Relaxed structures from a DFT study of the reaction SiH2Cl2(g) → SiH2Cl* + Cl* (dissociative adsorption) at two neighbouring rebonded atoms at a step's foot (bare Ge and bare Ge) on otherwise H-covered Si(001)-2×1 with rebonded SB steps

They can include metastable forms and reference structures, such as a clean host or a free molecule. Learned potentials proposed many of the starting structures, and made any amorphous part.

A slab (Cl2Ge2H92Si203), relaxed in r2SCAN+rVV10 with the first 128 atoms held:
299
Lattice="15.3748 0 0 0 30.7495 0 0 0 25" pbc="T T F"
H 1.922 0.789 6
H 5.766 0.789 6
H 9.609 0.789 6
H 13.453 0.789 6
H 1.922 3.055 6
H 5.766 3.055 6
H 9.609 3.055 6
H 13.453 3.055 6
H 1.922 4.633 6
H 5.766 4.633 6
H 9.609 4.633 6
H 13.453 4.633 6
H 1.922 6.899 6
H 5.766 6.899 6
H 9.609 6.899 6
H 13.453 6.899 6
H 1.922 8.476 6
H 5.766 8.476 6
H 9.609 8.476 6
H 13.453 8.476 6
H 1.922 10.742 6
H 5.766 10.742 6
H 9.609 10.742 6
H 13.453 10.742 6
H 1.922 12.32 6
H 5.766 12.32 6
H 9.609 12.32 6
H 13.453 12.32 6
H 1.922 14.586 6
H 5.766 14.586 6
H 9.609 14.586 6
H 13.453 14.586 6
H 1.922 16.164 6
H 5.766 16.164 6
H 9.609 16.164 6
H 13.453 16.164 6
H 1.922 18.43 6
H 5.766 18.43 6
H 9.609 18.43 6
H 13.453 18.43 6
H 1.922 20.007 6
H 5.766 20.007 6
H 9.609 20.007 6
H 13.453 20.007 6
H 1.922 22.273 6
H 5.766 22.273 6
H 9.609 22.273 6
H 13.453 22.273 6
H 1.922 23.851 6
H 5.766 23.851 6
H 9.609 23.851 6
H 13.453 23.851 6
H 1.922 26.117 6
H 5.766 26.117 6
H 9.609 26.117 6
H 13.453 26.117 6
H 1.922 27.695 6
H 5.766 27.695 6
H 9.609 27.695 6
H 13.453 27.695 6
H 1.922 29.961 6
H 5.766 29.961 6
H 9.609 29.961 6
H 13.453 29.961 6
Si 1.922 1.922 6.968
Si 5.766 1.922 6.968
Si 9.609 1.922 6.968
Si 13.453 1.922 6.968
Si 1.922 5.766 6.968
Si 5.766 5.766 6.968
Si 9.609 5.766 6.968
Si 13.453 5.766 6.968
Si 1.922 9.609 6.968
Si 5.766 9.609 6.968
Si 9.609 9.609 6.968
Si 13.453 9.609 6.968
Si 1.922 13.453 6.968
Si 5.766 13.453 6.968
Si 9.609 13.453 6.968
Si 13.453 13.453 6.968
Si 1.922 17.297 6.968
Si 5.766 17.297 6.968
Si 9.609 17.297 6.968
Si 13.453 17.297 6.968
Si 1.922 21.14 6.968
Si 5.766 21.14 6.968
Si 9.609 21.14 6.968
Si 13.453 21.14 6.968
Si 1.922 24.984 6.968
Si 5.766 24.984 6.968
Si 9.609 24.984 6.968
Si 13.453 24.984 6.968
Si 1.922 28.828 6.968
Si 5.766 28.828 6.968
Si 9.609 28.828 6.968
Si 13.453 28.828 6.968
Si 0 1.922 8.327
Si 3.844 1.922 8.327
Si 7.687 1.922 8.327
Si 11.531 1.922 8.327
Si 0 5.766 8.327
Si 3.844 5.766 8.327
Si 7.687 5.766 8.327
Si 11.531 5.766 8.327
Si 0 9.609 8.327
Si 3.844 9.609 8.327
Si 7.687 9.609 8.327
Si 11.531 9.609 8.327
Si 0 13.453 8.327
Si 3.844 13.453 8.327
Si 7.687 13.453 8.327
Si 11.531 13.453 8.327
Si 0 17.297 8.327
Si 3.844 17.297 8.327
Si 7.687 17.297 8.327
Si 11.531 17.297 8.327
Si 0 21.14 8.327
Si 3.844 21.14 8.327
Si 7.687 21.14 8.327
Si 11.531 21.14 8.327
Si 0 24.984 8.327
Si 3.844 24.984 8.327
Si 7.687 24.984 8.327
Si 11.531 24.984 8.327
Si 0 28.828 8.327
Si 3.844 28.828 8.327
Si 7.687 28.828 8.327
Si 11.531 28.828 8.327
Si 0.001 3.843 9.629
Si 3.843 3.843 9.63
Si 7.687 3.843 9.63
Si 11.531 3.843 9.63
Si 3.865 11.528 9.615
Si 7.674 11.525 9.625
Si 11.545 11.524 9.626
Si 15.353 11.528 9.615
Si 3.863 26.911 9.615
Si 7.668 26.911 9.615
Si 11.551 26.911 9.615
Si 15.355 26.911 9.615
Si 3.867 15.381 9.668
Si 7.661 15.381 9.669
Si 11.557 15.381 9.67
Si 15.351 15.381 9.668
Si 3.876 19.219 9.71
Si 7.654 19.219 9.71
Si 11.565 19.219 9.71
Si 15.342 19.219 9.71
Si 3.868 23.057 9.668
Si 7.662 23.057 9.668
Si 11.556 23.057 9.668
Si 15.35 23.057 9.668
Si 0.003 7.714 9.788
Si 3.841 7.714 9.789
Si 7.682 7.715 9.791
Si 11.536 7.715 9.791
Si 3.846 30.719 9.794
Si 7.685 30.719 9.794
Si 11.533 30.719 9.794
Si 15.373 30.719 9.794
Si 1.922 3.842 10.944
Si 5.765 3.84 10.944
Si 9.609 3.839 10.945
Si 13.454 3.839 10.943
Si 1.921 11.498 10.864
Si 9.609 11.498 10.904
Si 1.922 26.94 10.869
Si 9.609 26.942 10.868
Si 5.771 11.58 10.963
Si 13.448 11.579 10.963
Si 1.922 15.381 10.953
Si 9.609 15.388 10.954
Si 1.922 19.219 11.006
Si 9.609 19.224 11.004
Si 1.922 23.056 10.953
Si 9.609 23.06 10.951
Si 5.765 26.858 10.957
Si 13.453 26.858 10.957
Si 5.763 15.431 11.073
Si 13.455 15.43 11.073
Si 5.765 23.011 11.072
Si 13.453 23.011 11.072
Si 9.609 7.742 11.225
Si 1.922 7.755 11.232
Si 5.758 7.767 11.235
Si 13.461 7.768 11.234
Si 5.765 19.221 11.173
Si 13.454 19.221 11.173
Si 1.922 30.679 11.234
Si 5.765 30.659 11.245
Si 9.609 30.679 11.234
Si 13.454 30.658 11.244
Si 1.921 13.392 12.159
Si 9.609 13.41 12.178
Si 1.922 25.043 12.161
Si 9.609 25.046 12.16
Si 5.76 13.475 12.342
Si 13.457 13.474 12.343
Si 1.922 17.269 12.304
Si 9.609 17.278 12.304
Si 1.922 21.168 12.304
Si 9.609 21.174 12.302
Si 5.765 24.968 12.338
Si 13.453 24.968 12.338
Si 1.922 2.008 12.428
Si 5.766 2.002 12.427
Si 9.608 2.007 12.43
Si 13.455 2 12.425
Si 1.922 5.676 12.429
Si 5.764 5.68 12.425
Si 9.608 5.671 12.431
Si 13.458 5.68 12.421
Si 1.92 9.847 12.517
Si 9.607 9.804 12.527
Si 5.729 9.856 12.541
Si 13.486 9.856 12.542
Si 1.922 28.588 12.525
Si 9.609 28.589 12.524
Si 5.764 17.277 12.556
Si 13.454 17.276 12.556
Si 5.765 21.168 12.555
Si 13.453 21.167 12.555
Si 5.765 28.558 12.559
Si 13.454 28.558 12.559
Si -0.001 2.636 13.642
Si 3.845 2.637 13.642
Si 7.685 2.637 13.644
Si 11.534 2.632 13.641
Si -0.001 5.047 13.642
Si 3.845 5.047 13.642
Si 7.683 5.049 13.645
Si 11.537 5.042 13.633
Si 0.065 13.129 13.569
Si 3.777 13.129 13.568
Si 7.745 13.196 13.575
Si 11.471 13.193 13.577
Si 0.063 25.304 13.567
Si 3.781 25.304 13.567
Si 7.75 25.308 13.566
Si 11.469 25.308 13.566
Si 0.033 10.627 13.73
Si 3.808 10.628 13.73
Si 0.024 27.802 13.736
Si 3.82 27.802 13.737
Si 7.711 27.805 13.736
Si 11.507 27.805 13.736
Ge 7.69 10.625 13.763
Ge 11.524 10.621 13.769
Si 0.116 17.18 13.805
Si 3.727 17.181 13.805
Si 7.802 17.205 13.803
Si 11.416 17.204 13.804
Si 0.116 21.257 13.804
Si 3.728 21.257 13.804
Si 7.803 21.268 13.802
Si 11.416 21.268 13.802
H 9.665 7.822 14.863
Si 0.712 15.065 14.901
Si 3.132 15.066 14.901
Si 8.398 15.11 14.915
Si 10.819 15.108 14.915
Si 0.712 23.37 14.901
Si 3.132 23.37 14.901
Si 8.399 23.378 14.901
Si 10.819 23.378 14.901
H -0.001 2.11 15.039
H 3.844 2.11 15.04
H 7.686 2.11 15.041
H 11.534 2.112 15.04
H 3.846 5.575 15.04
H 7.681 5.579 15.041
H 11.548 5.563 15.034
H 15.37 5.575 15.039
Si 0.714 19.219 14.981
Si 3.129 19.219 14.981
Si 8.402 19.238 14.981
Si 10.816 19.237 14.981
H 0.046 10.133 15.139
H 3.797 10.133 15.138
H 0.039 28.294 15.146
H 3.804 28.294 15.146
H 7.727 28.296 15.145
H 11.492 28.296 15.145
H 11.74 8.156 16.147
Si 10.27 8.071 16.187
H 0.227 15.066 16.314
H 3.616 15.066 16.314
H 7.906 15.107 16.325
H 11.31 15.106 16.326
H 0.227 23.37 16.314
H 3.617 23.37 16.314
H 7.913 23.375 16.313
H 11.305 23.375 16.313
H 0.221 19.219 16.391
H 3.622 19.219 16.391
H 7.906 19.234 16.39
H 11.312 19.233 16.39
Cl 9.525 9.831 16.919
Cl 9.725 6.551 17.438
